Relaxed structures from a DFT study of Si on Nb's site in Nb (Im-3m)

They can include metastable forms and reference structures, such as a clean host or a free molecule. Learned potentials proposed many of the starting structures, and made any amorphous part.

A periodic cell (Nb215Si), relaxed in r2SCAN:
216
Lattice="-9.9131 9.9131 9.9131 9.9131 -9.9131 9.9131 9.9131 9.9131 -9.9131" pbc="T T T"
Nb 8.274 8.274 -8.274
Nb 6.597 6.597 -6.597
Nb 9.913 6.614 -6.614
Nb 6.614 9.913 -6.614
Nb 4.957 4.957 -4.957
Nb 8.26 4.959 -4.959
Nb 11.566 4.959 -4.959
Nb 4.959 8.26 -4.959
Nb 8.266 8.266 -4.981
Nb 4.959 11.566 -4.959
Nb 3.316 3.316 -3.316
Nb 6.608 3.303 -3.303
Nb 9.913 3.304 -3.304
Nb 13.218 3.303 -3.303
Nb 3.303 6.608 -3.303
Nb 6.611 6.611 -3.305
Nb 9.913 6.612 -3.312
Nb 3.304 9.913 -3.304
Nb 6.612 9.913 -3.312
Nb 3.303 13.218 -3.303
Nb 8.255 1.653 -1.653
Nb 11.571 1.653 -1.653
Nb 4.955 4.955 -1.653
Nb 8.261 4.957 -1.653
Nb 11.566 4.957 -1.653
Nb 1.653 8.255 -1.653
Nb 4.957 8.261 -1.653
Nb 8.261 8.261 -1.658
Nb 1.653 11.571 -1.653
Nb 4.957 11.566 -1.653
Nb 1.639 1.639 -1.639
Nb 4.932 1.647 -1.647
Nb 14.894 1.647 -1.647
Nb 1.647 4.932 -1.647
Nb 1.647 14.894 -1.647
Si 0 0 0
Nb 3.252 0 0
Nb 6.607 0 0
Nb 9.913 0 0
Nb 13.219 0 0
Nb 16.575 0 0
Nb 0 3.252 0
Nb 3.299 3.299 0
Nb 6.601 3.302 0
Nb 9.913 3.304 0
Nb 13.225 3.302 0
Nb 0 6.607 0
Nb 3.302 6.601 0
Nb 6.61 6.61 0
Nb 9.913 6.61 0
Nb 0 9.913 0
Nb 3.304 9.913 0
Nb 6.61 9.913 0
Nb 0 13.219 0
Nb 3.302 13.225 0
Nb 0 16.575 0
Nb 1.639 -1.639 1.639
Nb 4.932 -1.647 1.647
Nb 14.894 -1.647 1.647
Nb -1.639 1.639 1.639
Nb 1.639 1.639 1.639
Nb 4.932 1.647 1.647
Nb 14.894 1.647 1.647
Nb -1.647 4.932 1.647
Nb 1.647 4.932 1.647
Nb -1.647 14.894 1.647
Nb 1.647 14.894 1.647
Nb 8.255 -1.653 1.653
Nb 11.571 -1.653 1.653
Nb 8.255 1.653 1.653
Nb 11.571 1.653 1.653
Nb 4.955 4.955 1.653
Nb 8.261 4.957 1.653
Nb 11.566 4.957 1.653
Nb -1.653 8.255 1.653
Nb 1.653 8.255 1.653
Nb 4.957 8.261 1.653
Nb 8.261 8.261 1.658
Nb -1.653 11.571 1.653
Nb 1.653 11.571 1.653
Nb 4.957 11.566 1.653
Nb 3.316 -3.316 3.316
Nb 6.608 -3.303 3.303
Nb 9.913 -3.304 3.304
Nb 13.218 -3.303 3.303
Nb 0 0 3.252
Nb 3.299 0 3.299
Nb 6.601 0 3.302
Nb 9.913 0 3.304
Nb 13.225 0 3.302
Nb -3.316 3.316 3.316
Nb 0 3.299 3.299
Nb 3.316 3.316 3.316
Nb 6.608 3.303 3.303
Nb 9.913 3.304 3.304
Nb 13.218 3.303 3.303
Nb -3.303 6.608 3.303
Nb 0 6.601 3.302
Nb 3.303 6.608 3.303
Nb 6.611 6.611 3.305
Nb 9.913 6.612 3.312
Nb -3.304 9.913 3.304
Nb 0 9.913 3.304
Nb 3.304 9.913 3.304
Nb 6.612 9.913 3.312
Nb -3.303 13.218 3.303
Nb 0 13.225 3.302
Nb 3.303 13.218 3.303
Nb 1.647 -1.647 4.932
Nb -1.647 1.647 4.932
Nb 1.647 1.647 4.932
Nb 4.957 -4.957 4.957
Nb 8.26 -4.959 4.959
Nb 11.566 -4.959 4.959
Nb 4.955 -1.653 4.955
Nb 8.261 -1.653 4.957
Nb 11.566 -1.653 4.957
Nb 4.955 1.653 4.955
Nb 8.261 1.653 4.957
Nb 11.566 1.653 4.957
Nb -4.957 4.957 4.957
Nb -1.653 4.955 4.955
Nb 1.653 4.955 4.955
Nb 4.957 4.957 4.957
Nb 8.26 4.959 4.959
Nb 11.566 4.959 4.959
Nb -4.959 8.26 4.959
Nb -1.653 8.261 4.957
Nb 1.653 8.261 4.957
Nb 4.959 8.26 4.959
Nb 8.266 8.266 4.981
Nb -4.959 11.566 4.959
Nb -1.653 11.566 4.957
Nb 1.653 11.566 4.957
Nb 4.959 11.566 4.959
Nb 6.597 -6.597 6.597
Nb 9.913 -6.614 6.614
Nb 3.303 -3.303 6.608
Nb 6.611 -3.305 6.611
Nb 9.913 -3.312 6.612
Nb 0 0 6.607
Nb 3.302 0 6.601
Nb 6.61 0 6.61
Nb 9.913 0 6.61
Nb -3.303 3.303 6.608
Nb 0 3.302 6.601
Nb 3.303 3.303 6.608
Nb 6.611 3.305 6.611
Nb 9.913 3.312 6.612
Nb -6.597 6.597 6.597
Nb -3.305 6.611 6.611
Nb 0 6.61 6.61
Nb 3.305 6.611 6.611
Nb 6.597 6.597 6.597
Nb 9.913 6.614 6.614
Nb -6.614 9.913 6.614
Nb -3.312 9.913 6.612
Nb 0 9.913 6.61
Nb 3.312 9.913 6.612
Nb 6.614 9.913 6.614
Nb 8.274 -8.274 8.274
Nb 4.959 -4.959 8.26
Nb 8.266 -4.981 8.266
Nb 1.653 -1.653 8.255
Nb 4.957 -1.653 8.261
Nb 8.261 -1.658 8.261
Nb -1.653 1.653 8.255
Nb 1.653 1.653 8.255
Nb 4.957 1.653 8.261
Nb 8.261 1.658 8.261
Nb -4.959 4.959 8.26
Nb -1.653 4.957 8.261
Nb 1.653 4.957 8.261
Nb 4.959 4.959 8.26
Nb 8.266 4.981 8.266
Nb -8.274 8.274 8.274
Nb -4.981 8.266 8.266
Nb -1.658 8.261 8.261
Nb 1.658 8.261 8.261
Nb 4.981 8.266 8.266
Nb 8.274 8.274 8.274
Nb 6.614 -6.614 9.913
Nb 3.304 -3.304 9.913
Nb 6.612 -3.312 9.913
Nb 0 0 9.913
Nb 3.304 0 9.913
Nb 6.61 0 9.913
Nb -3.304 3.304 9.913
Nb 0 3.304 9.913
Nb 3.304 3.304 9.913
Nb 6.612 3.312 9.913
Nb -6.614 6.614 9.913
Nb -3.312 6.612 9.913
Nb 0 6.61 9.913
Nb 3.312 6.612 9.913
Nb 6.614 6.614 9.913
Nb 4.959 -4.959 11.566
Nb 1.653 -1.653 11.571
Nb 4.957 -1.653 11.566
Nb -1.653 1.653 11.571
Nb 1.653 1.653 11.571
Nb 4.957 1.653 11.566
Nb -4.959 4.959 11.566
Nb -1.653 4.957 11.566
Nb 1.653 4.957 11.566
Nb 4.959 4.959 11.566
Nb 3.303 -3.303 13.218
Nb 0 0 13.219
Nb 3.302 0 13.225
Nb -3.303 3.303 13.218
Nb 0 3.302 13.225
Nb 3.303 3.303 13.218
Nb 1.647 -1.647 14.894
Nb -1.647 1.647 14.894
Nb 1.647 1.647 14.894
Nb 0 0 16.575
